Relaxed surfaces of Zr3TiO8 (I-42m)

Miller indices refer to the conventional cell with roughly a = 5.1 Å, c = 10.6 Å. A slab's termination, or an adsorbate's site, needn't be the most stable one. Unless it was free, the lattice is the bulk crystal's, which may come from another functional.

A (001) slab with F added as an adsorbate (1 F, 16 O, 2 Ti and 6 Zr atoms, net moment 1 μB), relaxed in r2SCAN with the first 16 atoms held:
25
Lattice="5.0415 0 0 0 5.0415 0 0 0 24.7745" pbc="T T F"
O 3.707 1.334 6.271
O 1.334 3.707 6.271
Zr 2.521 0 7.213
Zr 0 2.521 7.213
O 1.073 1.073 8.12
O 3.969 3.969 8.12
O 3.657 1.384 8.925
O 1.384 3.657 8.925
Zr 0 0 9.837
Ti 2.521 2.521 9.837
O 1.4 1.4 10.794
O 3.641 3.641 10.794
O 3.996 1.045 11.481
O 1.045 3.996 11.481
Zr 2.521 0 12.452
Zr 0 2.521 12.452
O 1.436 1.459 13.392
O 3.721 3.709 13.457
O 3.844 1.187 14.028
O 1.218 3.901 14.236
Ti 4.854 4.908 14.955
Zr 2.629 2.477 15.097
O 0.896 1.327 15.665
O 3.848 3.95 15.976
F 3.181 1.541 16.696

A (001) slab with F added as an adsorbate (1 F, 16 O, 2 Ti and 6 Zr atoms, net moment 1 μB), relaxed in r2SCAN with the first 16 atoms held:
25
Lattice="5.0415 0 0 0 5.0415 0 0 0 24.7745" pbc="T T F"
O 1.193 1.193 6.297
O 3.848 3.848 6.297
Ti 0 0 7.058
Zr 2.521 2.521 7.247
O 3.906 1.135 8.014
O 1.135 3.906 8.014
O 1.494 1.494 8.91
O 3.548 3.548 8.91
Zr 2.521 0 9.822
Zr 0 2.521 9.822
O 3.996 1.045 10.794
O 1.045 3.996 10.794
O 1.4 1.4 11.481
O 3.641 3.641 11.481
Zr 0 0 12.438
Ti 2.521 2.521 12.438
O 3.801 1.544 13.345
O 1.439 3.709 13.387
O 1.227 1.141 13.916
O 4.093 4.136 14.359
Zr 0.15 2.467 15.025
Zr 2.381 5.006 15.104
O 1.566 3.483 15.984
O 3.571 1.525 16.088
F 0.881 0.968 16.357

A (001) slab with F added as an adsorbate (1 F, 16 O, 2 Ti and 6 Zr atoms, net moment 1 μB), relaxed in r2SCAN with the first 16 atoms held:
25
Lattice="5.0415 0 0 0 5.0415 0 0 0 24.7745" pbc="T T F"
O 3.707 1.334 6.271
O 1.334 3.707 6.271
Zr 2.521 0 7.213
Zr 0 2.521 7.213
O 1.073 1.073 8.12
O 3.969 3.969 8.12
O 3.657 1.384 8.925
O 1.384 3.657 8.925
Zr 0 0 9.837
Ti 2.521 2.521 9.837
O 1.4 1.4 10.794
O 3.641 3.641 10.794
O 3.996 1.045 11.481
O 1.045 3.996 11.481
Zr 2.521 0 12.452
Zr 0 2.521 12.452
O 1.474 1.463 13.402
O 3.632 3.628 13.44
O 1.129 3.881 13.972
O 3.899 1.121 14.286
Zr 2.453 2.66 15.051
Ti 4.945 4.806 15.072
O 1.247 1.028 15.692
O 3.846 3.802 15.999
F 1.306 3.555 16.445

A (001) slab with F added as an adsorbate (1 F, 16 O, 2 Ti and 6 Zr atoms, net moment 1 μB), relaxed in r2SCAN with the first 16 atoms held:
25
Lattice="5.0415 0 0 0 5.0415 0 0 0 24.7745" pbc="T T F"
O 1.193 1.193 6.297
O 3.848 3.848 6.297
Ti 0 0 7.058
Zr 2.521 2.521 7.247
O 3.906 1.135 8.014
O 1.135 3.906 8.014
O 1.494 1.494 8.91
O 3.548 3.548 8.91
Zr 2.521 0 9.822
Zr 0 2.521 9.822
O 3.996 1.045 10.794
O 1.045 3.996 10.794
O 1.4 1.4 11.481
O 3.641 3.641 11.481
Zr 0 0 12.438
Ti 2.521 2.521 12.438
O 3.709 1.459 13.314
O 1.309 3.554 13.426
O 3.873 3.993 13.981
O 1.06 0.965 14.257
Zr 4.858 2.472 14.994
Zr 2.312 4.659 15.122
O 3.856 0.839 16.021
O 0.949 3.638 16.066
F 3.356 3.103 16.283

A (001) slab with F added as an adsorbate (1 F, 16 O, 2 Ti and 6 Zr atoms, net moment 1 μB), relaxed in r2SCAN with the first 16 atoms held:
25
Lattice="5.0415 0 0 0 5.0415 0 0 0 24.7745" pbc="T T F"
O 3.707 1.334 6.271
O 1.334 3.707 6.271
Zr 2.521 0 7.213
Zr 0 2.521 7.213
O 1.073 1.073 8.12
O 3.969 3.969 8.12
O 3.657 1.384 8.925
O 1.384 3.657 8.925
Zr 0 0 9.837
Ti 2.521 2.521 9.837
O 1.4 1.4 10.794
O 3.641 3.641 10.794
O 3.996 1.045 11.481
O 1.045 3.996 11.481
Zr 2.521 0 12.452
Zr 0 2.521 12.452
O 1.457 1.474 13.379
O 3.512 3.518 13.408
O 3.859 1.04 14.017
O 1.02 3.835 14.489
Zr 2.582 2.403 15.052
Ti 4.729 4.957 15.242
O 1.143 0.98 16.037
O 3.58 3.859 16.012
F 3.798 1.34 16.425

A (001) slab (16 O, 2 Ti and 6 Zr atoms), relaxed in r2SCAN with the first 16 atoms held:
24
Lattice="5.0415 0 0 0 5.0415 0 0 0 24.7745" pbc="T T F"
O 1.193 1.193 6.297
O 3.848 3.848 6.297
Ti 0 0 7.058
Zr 2.521 2.521 7.247
O 3.906 1.135 8.014
O 1.135 3.906 8.014
O 1.494 1.494 8.91
O 3.548 3.548 8.91
Zr 2.521 0 9.822
Zr 0 2.521 9.822
O 3.996 1.045 10.794
O 1.045 3.996 10.794
O 1.4 1.4 11.481
O 3.641 3.641 11.481
Zr 0 0 12.438
Ti 2.521 2.521 12.438
O 3.657 1.383 13.349
O 1.385 3.658 13.35
O 1.072 1.072 14.155
O 3.969 3.968 14.155
Zr 5.039 2.518 15.062
Zr 2.519 5.038 15.061
O 3.706 1.331 16.004
O 1.333 3.705 16.005

A (100) slab (40 O, 5 Ti and 15 Zr atoms), relaxed in r2SCAN:
60
Lattice="5.0415 0 0 0 10.4616 0 0 0 27.3236" pbc="T T F"
O 3.818 1.221 7.597
O 1.224 9.241 7.597
O 4.039 4.097 7.67
O 1.002 6.365 7.67
Zr 0 0 8.572
Zr 2.963 2.685 8.671
Ti 0 5.231 8.653
Zr 2.078 7.777 8.671
O 1.207 1.503 9.463
O 1.43 4.178 9.455
O 3.611 6.284 9.455
O 3.834 8.958 9.463
O 3.74 1.128 10.139
O 1.301 9.333 10.139
O 3.891 3.724 10.189
O 1.15 6.738 10.189
Ti 2.521 0 10.992
Zr 0.139 2.448 11.123
Zr 2.521 5.231 11.062
Zr 4.903 8.013 11.123
O 1.404 0.898 12.15
O 1.508 3.569 12.07
O 3.533 6.893 12.07
O 3.637 9.563 12.15
O 3.839 4.299 12.637
O 1.202 6.162 12.637
O 4.052 1.687 12.706
O 0.989 8.774 12.706
Zr 0 0 13.662
Zr 2.521 2.727 13.662
Ti 0 5.231 13.662
Zr 2.521 7.734 13.662
O 0.989 1.687 14.617
O 4.052 8.774 14.617
O 1.202 4.299 14.687
O 3.839 6.162 14.687
O 3.637 0.898 15.174
O 1.404 9.563 15.174
O 3.533 3.569 15.254
O 1.508 6.893 15.254
Zr 4.903 2.448 16.2
Zr 0.139 8.013 16.2
Ti 2.521 0 16.332
Zr 2.521 5.231 16.261
O 1.15 3.724 17.135
O 3.891 6.738 17.135
O 1.301 1.128 17.185
O 3.74 9.333 17.185
O 3.834 1.503 17.861
O 3.611 4.178 17.869
O 1.43 6.284 17.869
O 1.207 8.958 17.861
Zr 2.078 2.685 18.652
Ti 0 5.231 18.67
Zr 2.963 7.777 18.652
Zr 0 0 18.752
O 1.224 1.221 19.727
O 1.002 4.097 19.654
O 4.039 6.365 19.654
O 3.818 9.241 19.727

A (112) slab (64 O, 8 Ti and 24 Zr atoms), relaxed in r2SCAN with the first 40 atoms held:
96
Lattice="7.1297 0 0 0 12.6601 0 0 0 25.8609" pbc="T T F"
O 0 1.824 11.076
O 0 8.154 11.076
Zr 1.782 0.85 11.372
Zr 5.347 0.85 11.372
Zr 0 4.015 11.372
Ti 3.565 4.015 11.372
Zr 1.782 7.18 11.372
Zr 5.347 7.18 11.372
Zr 0 10.345 11.372
Ti 3.565 10.345 11.372
O 1.98 3.224 11.911
O 5.149 3.224 11.911
O 1.98 9.554 11.911
O 5.149 9.554 11.911
O 3.565 5.698 12.142
O 3.565 12.028 12.142
O 0 5.921 12.469
O 0 12.251 12.469
O 2.087 1.051 13.392
O 5.043 1.051 13.392
O 2.087 7.381 13.392
O 5.043 7.381 13.392
O 0 3.489 13.519
O 0 9.819 13.519
O 3.565 3.832 14.022
O 3.565 10.162 14.022
Zr 1.782 2.858 14.317
Zr 5.347 2.858 14.317
Ti 0 6.023 14.317
Zr 3.565 6.023 14.317
Zr 1.782 9.188 14.317
Zr 5.347 9.188 14.317
Ti 0 12.353 14.317
Zr 3.565 12.353 14.317
O 1.584 5.232 14.856
O 5.545 5.232 14.856
O 1.584 11.562 14.856
O 5.545 11.562 14.856
O 0 1.376 15.088
O 0 7.706 15.088
O 5.683 3.293 7.367
O 2.307 3.379 7.423
O 1.452 9.614 7.37
O 4.82 9.709 7.422
O 0.264 5.852 7.618
O 6.866 12.174 7.616
O 3.742 6.147 7.88
O 3.387 12.476 7.88
Ti 6.787 2.179 8.344
Ti 0.344 8.504 8.347
Zr 2.015 5.098 8.39
Zr 5.673 5.193 8.352
Zr 5.115 11.427 8.388
Zr 1.457 11.518 8.352
Zr 3.304 1.974 8.477
Zr 3.822 8.304 8.478
O 1.418 1.264 8.809
O 5.709 7.594 8.81
O 5.381 1.324 9.046
O 1.751 7.651 9.051
O 0.068 3.707 9.273
O 7.063 10.035 9.273
O 3.63 3.892 9.513
O 3.499 10.223 9.513
O 1.557 5.38 10.424
O 5.698 5.403 10.39
O 1.431 11.733 10.39
O 5.573 11.711 10.423
O 3.491 1.484 10.567
O 3.639 7.816 10.569
O 3.47 1.62 15.444
O 3.66 7.95 15.444
O 5.578 3.026 16.276
O 1.552 9.356 16.276
O 1.38 3.126 16.355
O 3.677 5.491 16.396
O 5.75 9.456 16.355
O 3.453 11.821 16.396
Zr 1.968 4.911 17.15
Zr 5.161 11.241 17.15
O 0.072 5.781 17.157
O 7.058 12.111 17.157
Zr 7.038 1.745 17.291
Ti 3.443 1.785 17.323
Zr 5.481 4.707 17.336
Zr 0.092 8.075 17.291
Ti 3.687 8.115 17.323
Zr 1.649 11.037 17.336
O 5.005 0.85 17.779
O 2.125 7.18 17.779
O 1.901 0.956 17.879
O 5.228 7.286 17.879
O 3.467 3.565 18.023
O 3.663 9.895 18.023
O 6.658 3.376 18.42
O 0.472 9.706 18.42

A (105) slab (48 O, 6 Ti and 18 Zr atoms), relaxed in r2SCAN with the first 29 atoms held:
72
Lattice="5.0415 0 0 -2.5207 13.646 0 0 0 26.8977" pbc="T T F"
O 3.921 1.337 11.2
Zr 0 5.336 11.336
O -1.4 9.593 11.365
O -1.045 7.071 11.668
Ti 2.521 10.995 11.819
O 1.476 1.272 11.971
Zr 2.521 3.008 12.303
O -1.4 12.396 12.274
O 1.4 7.006 12.439
O 1.045 4.345 12.799
Zr 0 8.667 12.786
O 1.045 12.988 12.772
O 1.4 10.327 13.133
Zr 0 0.679 13.269
O 3.641 4.937 13.298
O 3.996 2.415 13.6
Ti 2.521 6.338 13.752
O -1.045 10.262 13.904
O -1.4 7.74 14.206
Zr 0 11.997 14.235
O 1.4 2.35 14.371
Zr 0 4.01 14.718
O 1.045 8.332 14.705
O -1.476 13.335 14.732
O 1.4 5.67 15.065
O 3.641 0.28 15.23
Zr 2.521 9.669 15.201
O 1.476 11.404 15.533
Ti 2.521 1.682 15.684
O 1.32 5.401 7.603
O 1.43 11.002 7.898
O 3.713 2.916 8.456
Ti 0.463 6.73 8.451
O 1.523 8.201 8.475
Zr 2.389 12.496 8.733
O -0.934 8.515 8.862
O 3.559 0.259 8.991
Zr 2.506 4.399 8.982
O 3.922 5.943 9.208
Zr 0.313 10.028 9.257
O 0.988 0.649 9.389
O -0.946 11.71 9.541
Ti -0.299 1.969 9.67
O 1.4 6.164 10.027
O 0.978 3.455 10.093
Zr 2.746 7.892 10.227
O 1.48 11.783 10.451
Zr -0.053 13.452 10.758
O 3.477 4.053 10.883
O 1.189 9.157 10.867
O -0.999 5.562 15.777
O 3.7 3.064 16.131
Zr 0.188 7.16 16.234
O -1.19 11.296 16.311
O -1.199 8.75 16.546
Zr 2.408 12.879 16.731
O 1.148 3.739 16.836
O 1.319 0.98 16.971
O 1.357 9.296 17.242
Zr 2.806 4.968 17.259
O 1.608 6.642 17.592
Ti -0.065 10.565 17.612
O 3.864 0.967 17.804
Zr -0.008 2.613 18.083
O -0.973 6.714 18.074
O 0.816 12.091 18.053
Zr 2.907 8.262 18.241
O -1.739 12.64 18.548
Zr 2.174 0.278 18.749
O 3.701 3.947 18.685
O -0.968 9.75 18.971
O 1.19 1.837 19.489
